Relaxed surfaces of Ba3TeS2 (Pnma)

Miller indices refer to the conventional cell with roughly a = 9.4 Å, b = 4.7 Å, c = 19.9 Å. A slab's termination, or an adsorbate's site, needn't be the most stable one. Unless it was free, the lattice is the bulk crystal's, which may come from another functional.

A (001) slab (12 Ba, 8 S and 4 Te atoms), relaxed in r2SCAN:
24
Lattice="4.6861 0 0 0 9.4157 0 0 0 32.4187" pbc="T T F"
Te 1.172 1.165 7.746
Ba 3.515 3.682 8.052
S 1.172 5.879 8.09
Ba 3.515 8.069 8.069
Ba 1.172 1.148 11.24
S 3.515 3.506 11.192
Ba 1.172 5.886 11.184
S 3.515 8.246 11.232
Ba 3.515 3.356 14.393
S 1.172 1.144 14.505
Ba 3.515 8.392 14.525
Te 1.172 5.888 14.587
Te 3.515 3.528 17.831
Ba 1.172 1.024 17.894
S 3.515 8.271 17.914
Ba 1.172 6.06 18.026
S 1.172 1.169 21.187
Ba 3.515 3.529 21.235
S 1.172 5.91 21.227
Ba 3.515 8.268 21.179
Ba 1.172 1.347 24.35
S 3.515 3.537 24.328
Ba 1.172 5.733 24.366
Te 3.515 8.251 24.673

A (210) slab (48 Ba, 32 S and 16 Te atoms), relaxed in r2SCAN:
96
Lattice="13.285 0 0 0 19.916 0 0 0 25.9983" pbc="T T F"
Te 3.326 1.647 7.8
Te 9.968 8.311 7.8
Te 6.64 11.632 7.78
Te 13.283 18.242 7.78
Ba 13.12 1.841 7.898
Ba 6.478 8.117 7.898
Ba 3.195 11.672 7.964
Ba 9.837 18.202 7.964
Ba 6.751 1.686 8.146
S 9.915 1.69 8.091
Ba 0.109 8.272 8.146
S 3.272 8.268 8.091
Ba 10.09 11.776 8.124
Ba 3.448 18.098 8.124
S 6.632 4.92 8.236
Ba 9.935 4.904 8.221
S 13.274 5.038 8.236
Ba 3.293 5.054 8.221
S 0.011 11.619 8.153
Ba 0.023 14.824 8.247
Ba 6.665 15.05 8.247
S 6.654 18.255 8.153
S 3.324 14.921 8.259
S 9.967 14.953 8.259
Ba 9.84 1.786 11.234
Ba 3.198 8.172 11.234
Te 0.007 1.65 11.279
S 6.617 1.656 11.328
S 3.318 4.925 11.342
S 9.96 5.033 11.342
Te 6.649 8.308 11.279
S 13.26 8.302 11.328
Te 3.343 11.614 11.325
S 9.983 11.603 11.338
Ba 13.189 11.602 11.278
S 3.341 18.271 11.338
Ba 6.547 18.272 11.278
Te 9.985 18.26 11.325
Ba 3.434 1.648 11.36
Ba 6.629 4.879 11.367
Ba 13.272 5.079 11.367
Ba 10.077 8.31 11.36
Ba 6.78 11.744 11.353
Ba 9.996 14.834 11.395
S 0.02 14.913 11.364
Ba 3.353 15.04 11.395
S 6.663 14.961 11.364
Ba 0.138 18.13 11.353
Ba 6.535 1.786 14.645
Ba 3.32 4.876 14.603
S 0.01 4.955 14.635
S 6.653 5.003 14.635
Ba 9.962 5.082 14.603
Ba 13.178 8.172 14.645
Ba 9.882 11.606 14.638
Ba 6.687 14.837 14.631
Ba 0.044 15.037 14.631
Ba 3.239 18.268 14.638
Ba 0.126 1.644 14.721
S 3.333 1.645 14.66
Te 9.973 1.656 14.674
Te 3.331 8.302 14.674
Ba 6.769 8.314 14.721
S 9.975 8.313 14.66
Te 0.024 11.608 14.719
S 6.699 11.614 14.67
S 9.998 14.883 14.656
S 3.355 14.991 14.656
S 0.056 18.26 14.67
Te 6.667 18.266 14.719
Ba 3.476 11.744 14.765
Ba 10.118 18.13 14.765
S 3.349 4.995 17.739
S 9.992 4.963 17.739
S 0.02 1.661 17.845
Ba 0.008 4.866 17.751
Ba 6.651 5.092 17.751
S 6.662 8.297 17.845
Ba 3.38 14.862 17.777
S 6.684 14.878 17.763
S 0.042 14.996 17.763
Ba 10.023 15.012 17.777
Ba 3.226 1.818 17.875
Ba 9.868 8.14 17.875
S 3.401 11.648 17.907
Ba 6.565 11.644 17.853
S 10.044 18.226 17.907
Ba 13.207 18.23 17.853
Ba 10.121 1.714 18.034
Ba 3.479 8.244 18.034
Ba 0.195 11.799 18.1
Ba 6.838 18.075 18.1
Te 6.676 1.674 18.218
Te 0.033 8.284 18.218
Te 9.99 11.605 18.198
Te 3.348 18.269 18.198
